Relaxed structures: P63/mmc Li3P(0001) on P63mc InN(0001)A

3 cells of Li3P(0001) on 4 of InN(0001)A, with [01-10] along [11-20]; the film is strained by −3.1% and −3.1% in the plane and −0.3% along its normal. The learned potential PET-MAD placed the film on the substrate, for up to three pairs of terminations. DFT then relaxed up to 6 Å on each side of the interface, with the rest of the substrate held and the rest of the film rigid, and the same atoms of each slab alone.

The interface (32 In, 54 Li, 32 N and 18 P atoms), relaxed in r2SCAN+rVV10:
136
Lattice="7.0808 0 0 -3.5404 6.1322 0 0 0 60.48" pbc="T T F"
In 5.3 1.017 7.675
N 5.31 1.019 9.866
N 1.77 1.018 10.081
N -0.001 4.084 10.075
N 3.542 4.084 10.081
In 0.01 2.048 10.543
In 3.529 2.047 10.546
In -1.77 5.106 10.488
In 1.77 5.094 10.545
N -0.009 2.038 12.743
N 3.55 2.038 12.746
N -1.771 5.11 12.73
N 1.77 5.12 12.745
In 1.77 1.017 13.363
In 5.311 1.021 13.395
In -0.004 4.089 13.363
In 3.545 4.089 13.363
N 1.77 1.022 15.552
N 5.311 1.022 15.552
N 0 4.088 15.552
N 3.54 4.088 15.552
In 0 2.044 16.246
In 3.54 2.044 16.246
In -1.77 5.11 16.246
In 1.77 5.11 16.246
N 0 2.044 18.413
N 3.54 2.044 18.413
N -1.77 5.11 18.413
N 1.77 5.11 18.413
In 1.77 1.022 19.108
In 5.311 1.022 19.108
In 0 4.088 19.108
In 3.54 4.088 19.108
N 1.77 1.022 21.275
N 5.311 1.022 21.275
N 0 4.088 21.275
N 3.54 4.088 21.275
In 0 2.044 21.969
In 3.54 2.044 21.969
In -1.77 5.11 21.969
In 1.77 5.11 21.969
N 0 2.044 24.136
N 3.54 2.044 24.136
N -1.77 5.11 24.136
N 1.77 5.11 24.136
In 1.77 1.022 24.831
In 5.311 1.022 24.831
In 0 4.088 24.831
In 3.54 4.088 24.831
N 1.656 1.022 27
N 5.306 1.021 27.008
N 3.588 3.991 27.002
N 0.052 4.182 27.001
In -1.776 5.109 27.648
In 3.473 1.93 27.682
In -0.07 2.154 27.679
In 1.894 5.112 27.683
N -1.78 5.108 29.849
Li 5.305 1.024 29.864
N 3.387 1.685 29.861
N -0.242 2.345 29.855
N 2.141 5.161 29.862
In 1.346 1.037 30.331
In 3.723 3.719 30.331
In 0.212 4.432 30.328
Li 3.495 1.088 32.023
Li -1.78 5.111 32.005
Li 2.596 5.548 32.027
Li -0.81 2.571 32.072
Li 1.761 3.065 32.177
P 0.765 0.982 32.984
P 4.049 3.243 32.984
P 0.45 4.954 32.983
Li 5.289 1.01 34.009
Li -1.786 5.11 34.246
Li 1.753 3.064 34.32
Li 0.569 0.997 35.494
Li 4.128 3.07 35.495
Li 0.551 5.11 35.496
Li 2.926 1.016 36.699
P 5.288 1.014 36.66
Li -0.611 3.059 36.702
Li 2.927 5.1 36.699
P 1.747 3.058 36.772
P -1.793 5.102 36.763
Li 0.566 1.013 37.983
Li 4.107 3.057 37.983
Li 0.566 5.101 37.983
Li 5.286 1.013 39.26
Li 1.746 3.057 39.26
Li -1.795 5.101 39.26
P 0.568 1.015 40.498
Li 2.927 1.014 40.498
Li -0.614 3.058 40.498
P 4.108 3.059 40.498
P 0.568 5.103 40.498
Li 2.927 5.103 40.498
Li 5.287 1.014 41.737
Li 1.747 3.058 41.737
Li -1.793 5.102 41.737
Li 0.567 1.013 43.014
Li 4.107 3.057 43.014
Li 0.567 5.101 43.014
Li 2.928 1.014 44.251
P 5.287 1.013 44.253
Li -0.613 3.058 44.251
P 1.747 3.057 44.253
P -1.794 5.101 44.253
Li 2.928 5.102 44.251
Li 0.566 1.013 45.491
Li 4.107 3.057 45.491
Li 0.566 5.101 45.491
Li 5.286 1.013 46.768
Li 1.746 3.057 46.768
Li -1.795 5.101 46.768
P 0.568 1.015 48.007
Li 2.927 1.014 48.007
Li -0.614 3.058 48.007
P 4.108 3.059 48.007
P 0.568 5.103 48.007
Li 2.927 5.103 48.007
Li 5.288 1.014 49.235
Li 1.747 3.058 49.235
Li -1.793 5.102 49.235
Li 0.568 1.013 50.493
Li 4.108 3.057 50.493
Li 0.568 5.101 50.493
Li 2.927 1.013 51.642
Li -0.613 3.057 51.642
Li 2.928 5.101 51.642
P 5.285 1.011 51.761
P 1.745 3.055 51.761
P -1.796 5.099 51.761
Li 0.566 1.013 52.908
Li 4.106 3.057 52.908
Li 0.566 5.101 52.908

The strained slab of P63/mmc Li3P(0001) alone (54 Li and 18 P atoms), relaxed in r2SCAN+rVV10:
72
Lattice="7.0808 0 0 -3.5404 6.1322 0 0 0 34.56" pbc="T T F"
Li 5.275 1.013 6.696
Li 1.726 3.055 6.696
Li -1.809 5.093 6.696
P 0.551 1.01 7.833
P 4.091 3.054 7.833
P 0.551 5.098 7.833
Li 2.911 1.01 7.918
Li -0.629 3.054 7.938
Li 2.911 5.098 7.925
Li 5.268 1.007 9.121
Li 1.736 3.052 9.121
Li -1.81 5.103 9.121
Li 0.549 1.012 10.392
Li 4.093 3.055 10.392
Li 0.55 5.096 10.392
Li 2.911 1.01 11.638
P 5.271 1.01 11.639
Li -0.629 3.054 11.643
P 1.731 3.054 11.639
P -1.809 5.098 11.639
Li 2.911 5.098 11.64
Li 0.551 1.01 12.881
Li 4.091 3.054 12.881
Li 0.551 5.098 12.881
Li 5.271 1.01 14.159
Li 1.731 3.054 14.159
Li -1.81 5.098 14.159
P 0.553 1.012 15.397
Li 2.912 1.011 15.397
Li -0.629 3.055 15.397
P 4.093 3.056 15.397
P 0.553 5.1 15.397
Li 2.912 5.1 15.397
Li 5.272 1.011 16.635
Li 1.732 3.055 16.635
Li -1.809 5.099 16.635
Li 0.552 1.01 17.913
Li 4.092 3.054 17.913
Li 0.552 5.098 17.913
Li 2.913 1.011 19.15
Li -0.628 3.055 19.15
Li 2.913 5.099 19.15
P 5.272 1.01 19.151
P 1.732 3.054 19.151
P -1.809 5.098 19.151
Li 0.551 1.01 20.39
Li 4.091 3.054 20.39
Li 0.551 5.098 20.39
Li 5.271 1.01 21.667
Li 1.731 3.054 21.667
Li -1.81 5.098 21.667
P 0.553 1.012 22.905
Li 2.912 1.011 22.905
Li -0.629 3.055 22.905
P 4.093 3.056 22.905
P 0.553 5.1 22.905
Li 2.912 5.1 22.905
Li 5.272 1.011 24.134
Li 1.732 3.055 24.134
Li -1.809 5.099 24.134
Li 0.553 1.01 25.392
Li 4.093 3.054 25.392
Li 0.553 5.098 25.392
Li 2.912 1.01 26.54
Li -0.628 3.054 26.54
Li 2.912 5.098 26.54
P 5.27 1.008 26.659
P 1.73 3.052 26.659
P -1.811 5.096 26.659
Li 0.55 1.01 27.806
Li 4.091 3.054 27.806
Li 0.55 5.098 27.806

The interface (32 In, 54 Li, 32 N and 18 P atoms), relaxed in r2SCAN+rVV10:
136
Lattice="7.0808 0 0 -3.5404 6.1322 0 0 0 57.6" pbc="T T F"
N 3.545 2.076 6.95
N -1.799 5.09 6.955
N 1.802 5.083 6.958
In 3.544 4.084 7.534
In 1.969 0.907 7.571
In 5.117 0.903 7.569
In -0.001 4.304 7.57
N 1.759 1.03 9.727
N 5.324 1.029 9.725
N 0 4.071 9.727
N 3.54 4.085 9.755
In 0 2.042 10.424
In 3.541 2.064 10.407
In -1.789 5.098 10.406
In 1.789 5.098 10.405
N 0 2.044 12.573
N 3.54 2.044 12.573
N -1.77 5.11 12.573
N 1.77 5.11 12.573
In 1.77 1.022 13.268
In 5.311 1.022 13.268
In 0 4.088 13.268
In 3.54 4.088 13.268
N 1.77 1.022 15.435
N 5.311 1.022 15.435
N 0 4.088 15.435
N 3.54 4.088 15.435
In 0 2.044 16.129
In 3.54 2.044 16.129
In -1.77 5.11 16.129
In 1.77 5.11 16.129
N 0 2.044 18.296
N 3.54 2.044 18.296
N -1.77 5.11 18.296
N 1.77 5.11 18.296
In 1.77 1.022 18.991
In 5.311 1.022 18.991
In 0 4.088 18.991
In 3.54 4.088 18.991
N 1.77 1.022 21.158
N 5.311 1.022 21.158
N 0 4.088 21.158
N 3.54 4.088 21.158
In 0 2.044 21.852
In 3.54 2.044 21.852
In -1.77 5.11 21.852
In 1.77 5.11 21.852
N 3.511 1.975 24.025
N -0.013 2.06 24.041
N -1.78 5.091 24.031
N 1.825 5.103 24.029
In 1.726 0.992 24.739
In 5.306 1.015 24.691
In 3.565 4.007 24.69
In 0.026 4.123 24.67
N 0.104 4.24 26.844
N 1.604 0.962 26.923
N 5.299 1.017 26.905
N 3.603 3.861 26.882
In 1.988 5.099 27.414
In -0.085 2.217 27.482
In 3.426 1.81 27.655
In -1.777 5.025 27.687
Li 0.24 4.569 29.445
Li 1.042 0.752 29.479
N 0.128 2.427 29.617
Li 4.38 3.436 29.707
Li 5.663 1.092 30.053
P 3.298 1.096 30.373
Li 1.782 2.946 30.56
P 2.983 5.106 30.742
Li -1.664 5.269 30.922
P -0.577 3.14 31.076
Li 0.842 5.215 31.904
Li 4.225 2.87 31.998
Li 0.225 1.036 32.053
Li 2.94 0.978 33.277
Li 3.036 4.959 33.296
Li -0.43 3.068 33.419
Li 5.383 0.957 34.482
P 4.196 2.995 34.545
P 0.657 5.069 34.547
P 0.666 0.947 34.551
Li 1.842 3.005 34.566
Li -1.703 5.042 34.569
Li 3.02 0.949 35.807
Li -0.52 2.993 35.807
Li 3.02 5.037 35.807
Li 0.659 0.949 37.084
Li 4.2 2.993 37.084
Li 0.659 5.037 37.084
P 3.022 0.951 38.323
Li 5.381 0.95 38.323
P -0.518 2.995 38.323
Li 1.84 2.994 38.323
Li -1.7 5.038 38.323
P 3.022 5.039 38.323
Li 0.66 0.95 39.561
Li 4.201 2.994 39.561
Li 0.66 5.038 39.561
Li 3.021 0.949 40.839
Li -0.52 2.993 40.839
Li 3.021 5.037 40.839
P 0.661 0.949 42.077
Li 5.382 0.95 42.076
Li 1.841 2.994 42.076
P 4.201 2.993 42.077
Li -1.699 5.038 42.076
P 0.661 5.037 42.077
Li 3.02 0.949 43.316
Li -0.52 2.993 43.316
Li 3.02 5.037 43.316
Li 0.659 0.949 44.593
Li 4.2 2.993 44.593
Li 0.659 5.037 44.593
P 3.022 0.951 45.831
Li 5.381 0.95 45.831
P -0.518 2.995 45.831
Li 1.84 2.994 45.831
Li -1.7 5.038 45.831
P 3.022 5.039 45.831
Li 0.661 0.95 47.06
Li 4.201 2.994 47.06
Li 0.661 5.038 47.06
Li 3.022 0.949 48.318
Li -0.519 2.993 48.318
Li 3.022 5.037 48.318
Li 5.381 0.949 49.466
Li 1.841 2.993 49.466
Li -1.699 5.037 49.466
P 0.658 0.947 49.585
P 4.199 2.991 49.585
P 0.658 5.035 49.585
Li 3.02 0.949 50.732
Li -0.521 2.993 50.732
Li 3.02 5.037 50.732
